Relaxed crystal structures

Bi2ZnB2O7 (Pba2), relaxed in r2SCAN:
{"group": "Pba2", "cell": {"a": 10.832, "b": 11.007, "c": 4.903}, "sites": [["Bi", "4c", 0.0155, 0.1873, 0], ["Bi", "4c", 0.1801, 0.5326, -0.0025], ["Zn", "4c", 0.241, 0.2597, 0.5087], ["B", "4c", 0.0151, 0.6271, 0.4552], ["B", "4c", 0.1158, 0.9801, 0.495], ["O", "2a", 0, 0, 0.6196], ["O", "2b", 0, 0.5, 0.3651], ["O", "4c", 0.0214, 0.6411, 0.751], ["O", "4c", 0.086, 0.298, 0.3315], ["O", "4c", 0.1306, 0.672, 0.3134], ["O", "4c", 0.1346, 0.0233, 0.2399], ["O", "4c", 0.198, 0.9157, 0.6429], ["O", "4c", 0.2, 0.175, 0.8421]]}
